Relaxed surfaces of CoO (Fm-3m)

Miller indices refer to the conventional cell with roughly a = 4.2 Å. A slab's termination, or an adsorbate's site, needn't be the most stable one. Unless it was free, the lattice is the bulk crystal's, which may come from another functional.

A (100) slab (12 Co and 12 O atoms), relaxed in r2SCAN:
24
Lattice="2.9952 0 0 0 5.9729 0 0 0 24.5941" pbc="T T F"
Co 1.498 1.438 7.039
O 0 2.952 7.014
Co 1.498 4.425 7.039
O 0 5.938 7.014
Co 0 0.004 9.118
O 1.498 1.499 9.137
Co 0 2.99 9.118
O 1.498 4.485 9.137
O 0 0.01 11.24
Co 1.498 1.504 11.242
O 0 2.996 11.24
Co 1.498 4.49 11.242
Co 0 0.016 13.352
O 1.498 1.51 13.354
Co 0 3.002 13.352
O 1.498 4.496 13.354
O 0 0.021 15.457
Co 1.498 1.516 15.477
O 0 3.007 15.457
Co 1.498 4.502 15.477
Co 0 0.081 17.555
O 1.498 1.554 17.58
Co 0 3.068 17.555
O 1.498 4.541 17.58
